Relaxed surfaces of Co4AlSi3 (R3)

Miller indices refer to the conventional cell with roughly a = 6.3 Å, c = 7.7 Å. A slab's termination, or an adsorbate's site, needn't be the most stable one. Unless it was free, the lattice is the bulk crystal's, which may come from another functional.

A (2-1-13) slab (12 Al, 48 Co and 36 Si atoms), relaxed in r2SCAN with the first 32 atoms held:
96
Lattice="8.8564 0 0 -0.0043 9.8805 0 0 0 24.5794" pbc="T T F"
Co 0.47 3.642 10.994
Co 4.898 3.642 10.994
Si 4.011 8.43 10.993
Si 8.439 8.43 10.993
Si 0.431 1.188 11.243
Si 4.859 1.188 11.243
Co 3.986 6.109 11.192
Co 8.414 6.109 11.192
Al 2.654 2.769 11.359
Al 7.082 2.769 11.359
Co 1.726 7.656 11.436
Co 6.154 7.656 11.436
Co 2.727 0.343 11.534
Co 7.155 0.343 11.534
Si 1.845 5.35 11.595
Si 6.274 5.35 11.595
Si 4.035 4.466 12.985
Si 8.463 4.466 12.985
Co 0.489 9.559 12.986
Co 4.918 9.559 12.986
Co 4.01 2.145 13.183
Co 8.438 2.145 13.183
Si 0.451 7.105 13.235
Si 4.879 7.105 13.235
Co 1.75 3.691 13.428
Co 6.178 3.691 13.428
Al 2.674 8.685 13.35
Al 7.102 8.685 13.35
Co 2.747 6.259 13.526
Co 7.175 6.259 13.526
Si 1.869 1.385 13.586
Si 6.298 1.385 13.586
Si 3.954 6.479 7.048
Si 8.383 6.479 7.048
Al 2.613 0.797 7.184
Al 7.042 0.797 7.184
Co 0.425 1.616 7.158
Co 4.853 1.616 7.158
Co 3.93 4.184 7.304
Co 8.358 4.184 7.304
Si 0.433 9.14 7.252
Si 4.861 9.14 7.252
Si 1.774 3.421 7.467
Si 6.203 3.421 7.467
Co 1.696 5.724 7.46
Co 6.124 5.724 7.46
Co 2.692 8.279 7.608
Co 7.12 8.279 7.608
Si 3.949 2.52 8.99
Si 8.377 2.52 8.99
Co 0.471 7.608 9.028
Co 4.9 7.608 9.028
Co 3.942 0.216 9.195
Co 8.37 0.216 9.195
Si 0.403 5.146 9.235
Si 4.831 5.146 9.235
Al 2.639 6.725 9.368
Al 7.067 6.725 9.368
Co 1.691 1.741 9.456
Co 6.119 1.741 9.456
Co 2.664 4.294 9.553
Co 7.092 4.294 9.553
Si 1.821 9.336 9.569
Si 6.249 9.336 9.569
Si 4.078 0.479 15.018
Si 8.506 0.479 15.018
Co 0.517 5.58 14.962
Co 4.945 5.58 14.962
Si 0.488 3.136 15.212
Si 4.916 3.136 15.212
Co 4.035 8.068 15.153
Co 8.463 8.068 15.153
Al 2.71 4.729 15.349
Al 7.138 4.729 15.349
Co 1.794 9.634 15.425
Co 6.222 9.634 15.425
Co 2.789 2.264 15.509
Co 7.217 2.264 15.509
Si 1.864 7.302 15.608
Si 6.293 7.302 15.608
Co 0.586 1.606 16.88
Co 5.015 1.606 16.88
Co 4.078 4.063 17.119
Co 8.506 4.063 17.119
Si 4.07 6.398 17.11
Si 8.499 6.398 17.11
Co 1.796 5.682 17.329
Co 6.224 5.682 17.329
Si 0.521 9.056 17.305
Si 4.949 9.056 17.305
Co 2.773 8.253 17.445
Co 7.202 8.253 17.445
Al 2.79 0.813 17.464
Al 7.218 0.813 17.464
Si 1.876 3.368 17.513
Si 6.304 3.368 17.513

A (21-31) slab (12 Al, 48 Co and 36 Si atoms), relaxed in r2SCAN with the first 32 atoms held:
96
Lattice="8.8564 0 0 -0.0917 9.9592 0 0 0 24.5409" pbc="T T F"
Al 2.654 0.412 10.962
Al 7.082 0.412 10.962
Co 1.682 5.298 10.965
Co 6.11 5.298 10.965
Co 2.703 2.788 11.102
Co 7.131 2.788 11.102
Si 1.778 7.759 11.192
Si 6.206 7.759 11.192
Si 3.967 6.117 11.319
Si 8.395 6.117 11.319
Co 0.47 1.228 11.441
Co 4.898 1.228 11.441
Si 0.407 3.529 11.604
Si 4.835 3.529 11.604
Co 3.918 8.538 11.557
Co 8.346 8.538 11.557
Al 2.63 4.385 12.937
Al 7.058 4.385 12.937
Co 1.658 9.27 12.941
Co 6.086 9.27 12.941
Co 2.679 6.761 13.078
Co 7.107 6.761 13.078
Si 1.845 1.772 13.167
Si 6.274 1.772 13.167
Si 4.035 0.13 13.294
Si 8.463 0.13 13.294
Co 0.446 5.2 13.417
Co 4.874 5.2 13.417
Co 3.986 2.551 13.533
Co 8.414 2.551 13.533
Si 0.383 7.501 13.579
Si 4.811 7.501 13.579
Al 2.601 2.365 6.885
Al 7.029 2.365 6.885
Co 1.637 7.446 7.104
Co 6.065 7.446 7.104
Co 2.666 4.745 7.231
Co 7.094 4.745 7.231
Si 1.683 9.779 7.245
Si 6.111 9.779 7.245
Si 3.907 8.131 7.326
Si 8.335 8.131 7.326
Co 0.416 3.196 7.529
Co 4.844 3.196 7.529
Si 0.401 5.503 7.479
Si 4.829 5.503 7.479
Co 3.978 0.572 7.665
Co 8.406 0.572 7.665
Al 2.606 6.381 8.945
Al 7.034 6.381 8.945
Co 1.677 1.332 9.014
Co 6.105 1.332 9.014
Si 1.809 3.797 9.184
Si 6.237 3.797 9.184
Co 2.63 8.757 9.15
Co 7.058 8.757 9.15
Si 3.97 2.145 9.33
Si 8.398 2.145 9.33
Co 0.428 7.204 9.488
Co 4.856 7.204 9.488
Co 3.967 4.584 9.595
Co 8.395 4.584 9.595
Si 0.341 9.494 9.608
Si 4.769 9.494 9.608
Co 1.741 3.28 14.939
Co 6.169 3.28 14.939
Al 2.609 8.363 14.92
Al 7.037 8.363 14.92
Co 2.746 0.763 15.048
Co 7.174 0.763 15.048
Si 1.802 5.748 15.137
Si 6.23 5.748 15.137
Si 3.983 4.094 15.278
Si 8.411 4.094 15.278
Co 0.44 9.153 15.341
Co 4.868 9.153 15.341
Co 3.949 6.542 15.486
Co 8.377 6.542 15.486
Si 0.46 1.52 15.616
Si 4.888 1.52 15.616
Co 1.7 7.261 16.889
Co 6.128 7.261 16.889
Co 2.668 4.782 16.99
Co 7.096 4.782 16.99
Al 2.611 2.326 17.158
Al 7.04 2.326 17.158
Co 0.425 3.216 17.221
Co 4.853 3.216 17.221
Si 3.946 8.041 17.231
Si 8.374 8.041 17.231
Si 1.797 9.658 17.163
Si 6.225 9.658 17.163
Co 4.055 0.397 17.403
Co 8.483 0.397 17.403
Si 0.435 5.455 17.451
Si 4.863 5.455 17.451

A (11-23) slab (12 Al, 48 Co and 36 Si atoms), relaxed in r2SCAN with the first 40 atoms held:
96
Lattice="8.8732 0 0 0.0037 9.866 0 0 0 27.0897" pbc="T T F"
Co 1.702 5.127 11.197
Co 6.138 5.127 11.197
Co 0.468 7.577 11.312
Co 4.905 7.577 11.312
Co 2.733 1.323 11.741
Co 7.17 1.323 11.741
Co 4.018 3.745 11.938
Co 8.454 3.745 11.938
Al 2.658 7.103 12.117
Al 7.094 7.103 12.117
Si 4.03 9.432 12.379
Si 8.467 9.432 12.379
Si 1.855 3.389 12.727
Si 6.291 3.389 12.727
Si 0.453 5.776 12.982
Si 4.89 5.776 12.982
Co 1.726 9.082 13.187
Co 6.162 9.082 13.187
Co 0.488 1.666 13.302
Co 4.925 1.666 13.302
Co 2.757 5.278 13.732
Co 7.194 5.278 13.732
Co 4.041 7.701 13.929
Co 8.478 7.701 13.929
Al 2.678 1.193 14.108
Al 7.114 1.193 14.108
Si 4.05 3.522 14.37
Si 8.487 3.522 14.37
Si 1.879 7.345 14.717
Si 6.315 7.345 14.717
Si 0.477 9.732 14.973
Si 4.914 9.732 14.973
Co 1.746 3.172 15.178
Co 6.182 3.172 15.178
Co 0.512 5.622 15.293
Co 4.949 5.622 15.293
Co 2.781 9.234 15.722
Co 7.218 9.234 15.722
Co 4.062 1.79 15.92
Co 8.498 1.79 15.92
Si 0.413 3.651 7.18
Si 4.849 3.651 7.18
Co 2.642 3.327 7.826
Co 7.078 3.327 7.826
Co 3.966 5.616 8.11
Co 8.403 5.616 8.11
Si 3.934 1.562 8.47
Si 8.371 1.562 8.47
Si 1.757 5.403 8.641
Si 6.193 5.403 8.641
Si 0.357 7.602 9.004
Si 4.793 7.602 9.004
Co 1.698 1.223 9.172
Co 6.135 1.223 9.172
Co 0.469 3.612 9.449
Co 4.905 3.612 9.449
Co 2.626 7.232 9.744
Co 7.062 7.232 9.744
Co 3.987 9.622 9.882
Co 8.424 9.622 9.882
Al 2.641 3.169 10.148
Al 7.078 3.169 10.148
Si 3.995 5.508 10.412
Si 8.432 5.508 10.412
Si 1.825 9.28 10.59
Si 6.262 9.28 10.59
Si 0.423 1.781 10.976
Si 4.859 1.781 10.976
Al 2.704 5.189 16.09
Al 7.14 5.189 16.09
Si 4.075 7.505 16.527
Si 8.511 7.505 16.527
Si 1.91 1.416 16.683
Si 6.347 1.416 16.683
Si 0.495 3.809 16.937
Si 4.931 3.809 16.937
Co 1.788 7.169 17.177
Co 6.225 7.169 17.177
Co 0.542 9.587 17.256
Co 4.978 9.587 17.256
Co 2.811 3.322 17.633
Co 7.247 3.322 17.633
Co 4.018 5.686 17.953
Co 8.455 5.686 17.953
Al 2.702 9.124 18.204
Al 7.139 9.124 18.204
Si 4.038 1.496 18.422
Si 8.475 1.496 18.422
Si 1.808 5.421 18.602
Si 6.244 5.421 18.602
Co 1.798 1.424 19.009
Co 6.235 1.424 19.009
Co 0.634 3.563 19.171
Co 5.071 3.563 19.171
Al 2.882 3.558 20.048
Al 7.319 3.558 20.048
